Relaxed structures from a DFT study of TiF4 adsorbed on bare Ge(100), with buckled dimers (p(2×2))

They can include metastable forms and reference structures, such as a clean host or a free molecule. Learned potentials proposed many of the starting structures, and made any amorphous part.

A slab (F4Ge56H16Ti), relaxed in r2SCAN+rVV10 with the first 32 atoms held:
77
Lattice="11.3135 0 0 0 11.3135 0 0 0 27" pbc="T T F"
H 3.683 0.842 5.007
H 9.322 0.855 5
H 4.815 1.974 5.007
H 10.459 1.992 5
H 0.855 3.665 5
H 6.498 3.683 5.007
H 1.992 4.802 5
H 7.63 4.815 5.007
H 3.665 6.511 5
H 9.34 6.498 5.007
H 4.802 7.649 5
H 10.472 7.63 5.007
H 0.842 9.34 5.007
H 6.511 9.322 5
H 1.974 10.472 5.007
H 7.649 10.459 5
Ge 2.828 0 5.938
Ge 8.485 0 5.938
Ge 0 2.828 5.938
Ge 5.657 2.828 5.938
Ge 2.828 5.657 5.938
Ge 8.485 5.657 5.938
Ge 0 8.485 5.938
Ge 5.657 8.485 5.938
Ge 1.414 1.414 7.353
Ge 7.071 1.414 7.353
Ge 4.243 4.243 7.353
Ge 9.899 4.243 7.353
Ge 1.414 7.071 7.353
Ge 7.071 7.071 7.353
Ge 4.243 9.899 7.353
Ge 9.899 9.899 7.353
Ge 11.292 0.021 8.751
Ge 8.527 2.787 8.765
Ge 2.786 2.867 8.758
Ge 0.01 5.646 8.764
Ge 5.656 5.657 8.763
Ge 2.875 8.439 8.755
Ge 8.446 8.528 8.759
Ge 5.668 11.303 8.764
Ge 1.425 9.889 10.047
Ge 4.233 1.446 10.085
Ge 7.098 4.216 10.102
Ge 9.867 7.081 10.085
Ge 9.917 1.396 10.272
Ge 1.385 4.244 10.262
Ge 4.267 7.046 10.254
Ge 7.069 9.928 10.263
Ge 2.809 0 11.429
Ge 0 8.504 11.429
Ge 5.638 2.841 11.491
Ge 8.473 5.675 11.491
Ge 8.483 0.022 11.749
Ge 11.291 2.83 11.749
Ge 2.838 5.627 11.694
Ge 5.686 8.475 11.694
Ge 1.394 7.163 12.962
Ge 4.149 9.918 12.963
Ge 1.591 1.444 13.062
Ge 7.108 1.606 13.1
Ge 4.22 4.098 13.055
Ge 9.707 4.205 13.1
Ge 7.216 7.093 13.055
Ge 9.869 9.723 13.062
Ge 4.964 0.73 13.842
Ge 10.583 6.348 13.842
Ge 0.664 10.65 13.907
Ge 6.233 5.08 14.071
Ge 2.428 8.884 14.4
Ge 3.27 2.41 14.677
Ge 8.903 8.043 14.677
Ge 8.008 3.304 14.766
F 2.888 6.032 15.374
F 5.28 8.433 15.391
F 5.423 5.894 15.766
Ti 4.052 7.261 15.969
F 3.709 7.59 17.644

A slab (F4Ge56H16Ti), relaxed in r2SCAN+rVV10 with the first 32 atoms held:
77
Lattice="11.3135 0 0 0 11.3135 0 0 0 27" pbc="T T F"
H 3.683 0.842 5.007
H 9.322 0.855 5
H 4.815 1.974 5.007
H 10.459 1.992 5
H 0.855 3.665 5
H 6.498 3.683 5.007
H 1.992 4.802 5
H 7.63 4.815 5.007
H 3.665 6.511 5
H 9.34 6.498 5.007
H 4.802 7.649 5
H 10.472 7.63 5.007
H 0.842 9.34 5.007
H 6.511 9.322 5
H 1.974 10.472 5.007
H 7.649 10.459 5
Ge 2.828 0 5.938
Ge 8.485 0 5.938
Ge 0 2.828 5.938
Ge 5.657 2.828 5.938
Ge 2.828 5.657 5.938
Ge 8.485 5.657 5.938
Ge 0 8.485 5.938
Ge 5.657 8.485 5.938
Ge 1.414 1.414 7.353
Ge 7.071 1.414 7.353
Ge 4.243 4.243 7.353
Ge 9.899 4.243 7.353
Ge 1.414 7.071 7.353
Ge 7.071 7.071 7.353
Ge 4.243 9.899 7.353
Ge 9.899 9.899 7.353
Ge 8.528 2.785 8.758
Ge 2.785 2.87 8.751
Ge 0.006 5.646 8.765
Ge 5.643 5.682 8.752
Ge 2.871 8.442 8.767
Ge 8.441 8.523 8.761
Ge 0.002 11.311 8.766
Ge 5.665 11.305 8.76
Ge 4.194 1.415 10.075
Ge 7.072 4.226 10.056
Ge 9.868 7.084 10.095
Ge 1.438 9.865 10.108
Ge 9.927 1.39 10.252
Ge 1.41 4.268 10.253
Ge 4.272 7.06 10.271
Ge 7.057 9.922 10.256
Ge 5.622 2.85 11.407
Ge 8.467 5.623 11.474
Ge 11.288 8.479 11.495
Ge 2.848 11.28 11.502
Ge 0.058 2.787 11.694
Ge 2.844 5.655 11.725
Ge 5.667 8.503 11.729
Ge 8.504 11.306 11.707
Ge 7.035 1.56 12.903
Ge 9.89 4.265 13.001
Ge 1.614 1.452 13.082
Ge 4.207 4.064 13.055
Ge 7.256 7.143 13.064
Ge 1.497 7.248 13.071
Ge 9.883 9.777 13.092
Ge 4.131 9.895 13.09
Ge 6.298 5.054 13.826
Ge 0.721 10.638 13.847
Ge 10.676 6.417 13.873
Ge 5.037 0.663 14.063
Ge 8.044 3.348 14.337
Ge 3.278 2.417 14.748
Ge 8.94 8.075 14.703
Ge 2.417 8.951 14.687
F 8.566 0.522 15.449
F 5.948 0.264 15.799
Ti 7.326 1.621 16.177
F 5.934 2.792 16.212
F 7.978 1.84 17.785

A slab (F4Ge56H16Ti), relaxed in r2SCAN+rVV10 with the first 32 atoms held:
77
Lattice="11.3135 0 0 0 11.3135 0 0 0 27" pbc="T T F"
H 3.683 0.842 5.007
H 9.322 0.855 5
H 4.815 1.974 5.007
H 10.459 1.992 5
H 0.855 3.665 5
H 6.498 3.683 5.007
H 1.992 4.802 5
H 7.63 4.815 5.007
H 3.665 6.511 5
H 9.34 6.498 5.007
H 4.802 7.649 5
H 10.472 7.63 5.007
H 0.842 9.34 5.007
H 6.511 9.322 5
H 1.974 10.472 5.007
H 7.649 10.459 5
Ge 2.828 0 5.938
Ge 8.485 0 5.938
Ge 0 2.828 5.938
Ge 5.657 2.828 5.938
Ge 2.828 5.657 5.938
Ge 8.485 5.657 5.938
Ge 0 8.485 5.938
Ge 5.657 8.485 5.938
Ge 1.414 1.414 7.353
Ge 7.071 1.414 7.353
Ge 4.243 4.243 7.353
Ge 9.899 4.243 7.353
Ge 1.414 7.071 7.353
Ge 7.071 7.071 7.353
Ge 4.243 9.899 7.353
Ge 9.899 9.899 7.353
Ge 11.307 0.01 8.761
Ge 8.536 2.782 8.756
Ge 2.781 2.874 8.758
Ge 0 5.653 8.764
Ge 5.65 5.666 8.761
Ge 2.874 8.444 8.759
Ge 8.439 8.529 8.762
Ge 5.668 11.297 8.757
Ge 4.221 1.427 10.065
Ge 7.107 4.224 10.072
Ge 9.868 7.096 10.095
Ge 1.439 9.881 10.083
Ge 9.921 1.391 10.264
Ge 1.385 4.264 10.259
Ge 4.265 7.055 10.259
Ge 7.049 9.918 10.268
Ge 5.67 2.814 11.426
Ge 2.83 0.012 11.473
Ge 8.476 5.655 11.491
Ge 0.008 8.488 11.47
Ge 11.299 2.839 11.724
Ge 2.817 5.667 11.702
Ge 5.658 8.481 11.73
Ge 8.489 11.31 11.723
Ge 7.111 1.579 13.046
Ge 4.242 4.1 12.966
Ge 1.532 1.435 13.056
Ge 9.736 4.207 13.079
Ge 7.217 7.104 13.089
Ge 1.435 7.216 13.055
Ge 9.867 9.74 13.065
Ge 4.076 9.854 13.064
Ge 4.999 0.658 13.838
Ge 6.334 4.964 13.878
Ge 10.622 6.338 13.861
Ge 0.69 10.601 13.862
Ge 3.312 2.383 14.524
Ge 8.035 3.258 14.7
Ge 8.931 8.044 14.694
Ge 2.384 8.903 14.688
F 1.571 4.725 15.497
F 4.541 4.741 16.271
Ti 2.849 4.354 16.69
F 2.585 2.97 17.734
F 2.537 5.687 17.797

A slab (F4Ge56H16Ti), relaxed in r2SCAN+rVV10 with the first 32 atoms held:
77
Lattice="11.3135 0 0 0 11.3135 0 0 0 27" pbc="T T F"
H 3.683 0.842 5.007
H 9.322 0.855 5
H 4.815 1.974 5.007
H 10.459 1.992 5
H 0.855 3.665 5
H 6.498 3.683 5.007
H 1.992 4.802 5
H 7.63 4.815 5.007
H 3.665 6.511 5
H 9.34 6.498 5.007
H 4.802 7.649 5
H 10.472 7.63 5.007
H 0.842 9.34 5.007
H 6.511 9.322 5
H 1.974 10.472 5.007
H 7.649 10.459 5
Ge 2.828 0 5.938
Ge 8.485 0 5.938
Ge 0 2.828 5.938
Ge 5.657 2.828 5.938
Ge 2.828 5.657 5.938
Ge 8.485 5.657 5.938
Ge 0 8.485 5.938
Ge 5.657 8.485 5.938
Ge 1.414 1.414 7.353
Ge 7.071 1.414 7.353
Ge 4.243 4.243 7.353
Ge 9.899 4.243 7.353
Ge 1.414 7.071 7.353
Ge 7.071 7.071 7.353
Ge 4.243 9.899 7.353
Ge 9.899 9.899 7.353
Ge 11.308 0.005 8.764
Ge 8.52 2.793 8.765
Ge 2.787 2.871 8.755
Ge 0.01 5.649 8.754
Ge 5.646 5.667 8.766
Ge 2.874 8.439 8.766
Ge 8.443 8.527 8.755
Ge 5.664 11.304 8.754
Ge 4.219 1.429 10.073
Ge 7.084 4.225 10.099
Ge 9.883 7.092 10.073
Ge 1.439 9.873 10.095
Ge 1.399 4.27 10.249
Ge 7.045 9.915 10.248
Ge 9.917 1.397 10.256
Ge 4.264 7.051 10.276
Ge 2.828 0.008 11.476
Ge 5.613 2.84 11.462
Ge 8.468 5.697 11.459
Ge 11.304 8.482 11.477
Ge 0.024 2.817 11.699
Ge 2.821 5.649 11.728
Ge 5.664 8.498 11.727
Ge 8.496 11.291 11.7
Ge 7.036 1.489 12.998
Ge 9.837 4.294 12.992
Ge 1.573 1.453 13.075
Ge 4.188 4.071 13.06
Ge 7.244 7.129 13.056
Ge 1.459 7.236 13.069
Ge 9.866 9.746 13.074
Ge 4.089 9.872 13.068
Ge 0.697 10.624 13.842
Ge 4.907 0.701 13.894
Ge 10.629 6.424 13.887
Ge 6.23 5.088 13.955
Ge 7.973 3.36 14.276
Ge 3.237 2.421 14.726
Ge 8.897 8.078 14.716
Ge 2.391 8.935 14.681
F 6.182 5.131 15.872
Ti 7.346 3.682 16.841
F 8.472 2.399 17.281
F 5.817 2.913 17.261
F 8.038 5.031 17.731

A slab (F4Ge56H16Ti), relaxed in r2SCAN+rVV10 with the first 32 atoms held:
77
Lattice="11.3135 0 0 0 11.3135 0 0 0 27" pbc="T T F"
H 3.683 0.842 5.007
H 9.322 0.855 5
H 4.815 1.974 5.007
H 10.459 1.992 5
H 0.855 3.665 5
H 6.498 3.683 5.007
H 1.992 4.802 5
H 7.63 4.815 5.007
H 3.665 6.511 5
H 9.34 6.498 5.007
H 4.802 7.649 5
H 10.472 7.63 5.007
H 0.842 9.34 5.007
H 6.511 9.322 5
H 1.974 10.472 5.007
H 7.649 10.459 5
Ge 2.828 0 5.938
Ge 8.485 0 5.938
Ge 0 2.828 5.938
Ge 5.657 2.828 5.938
Ge 2.828 5.657 5.938
Ge 8.485 5.657 5.938
Ge 0 8.485 5.938
Ge 5.657 8.485 5.938
Ge 1.414 1.414 7.353
Ge 7.071 1.414 7.353
Ge 4.243 4.243 7.353
Ge 9.899 4.243 7.353
Ge 1.414 7.071 7.353
Ge 7.071 7.071 7.353
Ge 4.243 9.899 7.353
Ge 9.899 9.899 7.353
Ge 11.296 0.011 8.757
Ge 8.529 2.782 8.762
Ge 2.782 2.879 8.756
Ge 0.01 5.65 8.761
Ge 5.653 5.657 8.764
Ge 2.874 8.438 8.759
Ge 8.444 8.531 8.759
Ge 5.665 11.306 8.761
Ge 4.223 1.45 10.072
Ge 7.096 4.21 10.095
Ge 9.88 7.095 10.083
Ge 1.427 9.877 10.066
Ge 9.918 1.393 10.268
Ge 1.391 4.265 10.264
Ge 4.264 7.042 10.259
Ge 7.055 9.922 10.26
Ge 2.813 0.013 11.426
Ge 5.654 2.818 11.491
Ge 8.488 5.664 11.469
Ge 0.011 8.486 11.473
Ge 8.481 0.001 11.73
Ge 11.31 2.832 11.723
Ge 2.84 5.643 11.724
Ge 5.667 8.474 11.702
Ge 1.579 1.454 13.046
Ge 4.101 9.9 12.966
Ge 7.105 1.562 13.089
Ge 4.207 4.079 13.079
Ge 9.741 4.212 13.065
Ge 7.217 7.091 13.055
Ge 1.436 7.19 13.056
Ge 9.854 9.733 13.064
Ge 0.658 10.656 13.838
Ge 4.965 0.679 13.878
Ge 6.338 4.965 13.861
Ge 10.602 6.348 13.862
Ge 2.384 8.97 14.523
Ge 3.258 2.379 14.7
Ge 8.045 3.275 14.694
Ge 8.903 8.041 14.688
F 4.722 7.226 15.499
F 4.74 10.195 16.273
Ti 4.35 8.504 16.692
F 2.964 8.241 17.733
F 5.682 8.189 17.8
